Relaxed structures from a DFT study of Sc on Pt's site at the coherent twin boundary on (111) in Pt (Fm-3m)

They can include metastable forms and reference structures, such as a clean host or a free molecule. Learned potentials proposed many of the starting structures, and made any amorphous part.

A guest at one site (Pt191Sc), relaxed in r2SCAN:
192
Lattice="8.3613 -4.8274 0 0 9.6548 0 0 0 36.4897" pbc="T T T"
Pt 5.564 -3.213 2.237
Pt 1.386 -0.8 2.225
Pt 4.17 -0.796 2.238
Pt 6.966 -0.818 2.238
Pt 0 1.6 2.225
Pt 2.797 1.615 2.237
Pt 5.587 1.614 2.238
Pt 1.396 4.01 2.238
Pt 4.191 4.031 2.238
Pt 6.975 4.027 2.225
Pt 0 6.425 2.237
Pt 2.775 6.441 2.238
Pt 6.968 -4.023 4.501
Pt 2.803 -1.618 4.533
Pt 5.577 -1.609 4.518
Pt 1.393 0.804 4.501
Pt 4.179 0.802 4.518
Pt 6.966 0.807 4.518
Pt 0 3.236 4.533
Pt 2.784 3.218 4.518
Pt 5.559 3.209 4.533
Pt 1.395 5.634 4.518
Pt 4.182 5.629 4.518
Pt 0 8.046 4.501
Pt 4.192 -2.42 6.801
Pt 6.972 -2.414 6.787
Pt 0 0 6.776
Pt 2.785 -0.004 6.787
Pt 5.574 0 6.791
Pt 1.389 2.414 6.787
Pt 4.169 2.407 6.801
Pt 6.966 2.417 6.787
Pt 0 4.84 6.801
Pt 2.787 4.827 6.791
Pt 5.576 4.824 6.787
Pt 1.396 7.245 6.787
Pt 5.573 -3.218 9.09
Pt 1.393 -0.804 9.086
Pt 4.181 -0.804 9.093
Pt 6.967 -0.805 9.093
Pt 0 1.609 9.086
Pt 2.788 1.61 9.09
Pt 5.574 1.609 9.093
Pt 1.394 4.023 9.093
Pt 4.18 4.023 9.093
Pt 6.968 4.023 9.086
Pt 0 6.435 9.09
Pt 2.787 6.436 9.093
Pt 4.18 -2.413 11.392
Pt 6.968 -2.415 11.389
Pt 0 0 11.387
Pt 2.786 0.001 11.389
Pt 5.574 0 11.393
Pt 1.394 2.412 11.389
Pt 4.181 2.414 11.392
Pt 6.969 2.414 11.389
Pt 0 4.827 11.392
Pt 2.787 4.827 11.393
Pt 5.575 4.828 11.389
Pt 1.393 7.242 11.389
Pt 6.968 -4.023 13.658
Pt 2.787 -1.609 13.66
Pt 5.575 -1.609 13.66
Pt 1.393 0.804 13.658
Pt 4.18 0.804 13.66
Pt 6.968 0.805 13.66
Pt 0 3.218 13.66
Pt 2.787 3.218 13.66
Pt 5.574 3.218 13.66
Pt 1.394 5.633 13.66
Pt 4.181 5.632 13.66
Pt 0 8.046 13.658
Pt 5.574 -3.218 15.933
Pt 1.394 -0.805 15.932
Pt 4.181 -0.805 15.933
Pt 6.968 -0.805 15.933
Pt 0 1.609 15.932
Pt 2.787 1.609 15.933
Pt 5.574 1.609 15.933
Pt 1.394 4.023 15.933
Pt 4.181 4.023 15.933
Pt 6.968 4.023 15.932
Pt 0 6.437 15.933
Pt 2.787 6.437 15.933
Pt 4.181 -2.414 18.208
Pt 6.968 -2.414 18.208
Pt 0 0 18.208
Pt 2.787 0 18.208
Pt 5.574 0 18.208
Pt 1.393 2.413 18.208
Pt 4.181 2.414 18.208
Pt 6.968 2.414 18.208
Pt 0 4.827 18.208
Pt 2.787 4.827 18.208
Pt 5.575 4.827 18.208
Pt 1.393 7.241 18.208
Pt 6.968 -4.023 20.483
Pt 2.787 -1.609 20.483
Pt 5.574 -1.609 20.482
Pt 1.394 0.805 20.483
Pt 4.181 0.805 20.482
Pt 6.968 0.805 20.482
Pt 0 3.218 20.483
Pt 2.787 3.218 20.482
Pt 5.574 3.218 20.483
Pt 1.394 5.632 20.482
Pt 4.181 5.632 20.482
Pt 0 8.046 20.483
Pt 5.574 -3.218 22.756
Pt 1.393 -0.804 22.757
Pt 4.18 -0.804 22.755
Pt 6.968 -0.805 22.755
Pt 0 1.609 22.757
Pt 2.787 1.609 22.756
Pt 5.575 1.609 22.755
Pt 1.394 4.022 22.755
Pt 4.181 4.023 22.755
Pt 6.968 4.023 22.757
Pt 0 6.437 22.756
Pt 2.787 6.437 22.755
Pt 4.181 -2.414 25.023
Pt 6.969 -2.414 25.027
Pt 0 0 25.029
Pt 2.786 -0.001 25.027
Pt 5.574 0 25.023
Pt 1.393 2.413 25.027
Pt 4.18 2.413 25.023
Pt 6.968 2.415 25.027
Pt 0 4.828 25.023
Pt 2.787 4.827 25.023
Pt 5.575 4.827 25.027
Pt 1.394 7.242 25.027
Pt 6.968 -4.023 27.329
Pt 2.788 -1.61 27.326
Pt 5.574 -1.609 27.323
Pt 1.393 0.804 27.329
Pt 4.181 0.804 27.323
Pt 6.967 0.805 27.323
Pt 0 3.219 27.326
Pt 2.787 3.219 27.323
Pt 5.573 3.218 27.326
Pt 1.394 5.632 27.323
Pt 4.18 5.632 27.323
Pt 0 8.046 27.329
Pt 4.169 -2.407 29.615
Pt 6.966 -2.417 29.628
Pt 0 0 29.64
Pt 2.785 0.004 29.628
Pt 5.574 0 29.625
Pt 1.396 2.41 29.628
Pt 4.192 2.42 29.615
Pt 6.972 2.414 29.628
Pt 0 4.814 29.615
Pt 2.787 4.827 29.625
Pt 5.576 4.831 29.628
Pt 1.389 7.241 29.628
Pt 5.559 -3.209 31.882
Pt 1.393 -0.804 31.914
Pt 4.179 -0.802 31.898
Pt 6.966 -0.807 31.898
Pt 0 1.609 31.914
Pt 2.803 1.618 31.882
Pt 5.577 1.609 31.898
Pt 1.395 4.02 31.898
Pt 4.182 4.025 31.898
Pt 6.968 4.023 31.914
Pt 0 6.419 31.882
Pt 2.784 6.436 31.898
Pt 6.975 -4.027 34.19
Pt 2.797 -1.615 34.178
Pt 5.587 -1.614 34.177
Pt 1.386 0.8 34.19
Pt 4.17 0.796 34.177
Pt 6.966 0.818 34.177
Pt 0 3.23 34.178
Pt 2.775 3.214 34.177
Pt 5.564 3.213 34.178
Pt 1.396 5.645 34.177
Pt 4.191 5.624 34.177
Pt 0 8.054 34.19
Pt 4.181 -2.414 36.453
Pt 6.975 -2.427 36.453
Sc 0 0 36.453
Pt 2.772 0 36.453
Pt 5.574 0 36.453
Pt 1.386 2.4 36.453
Pt 4.181 2.414 36.453
Pt 6.975 2.427 36.453
Pt 0 4.827 36.453
Pt 2.787 4.827 36.453
Pt 5.589 4.827 36.453
Pt 1.386 7.254 36.453
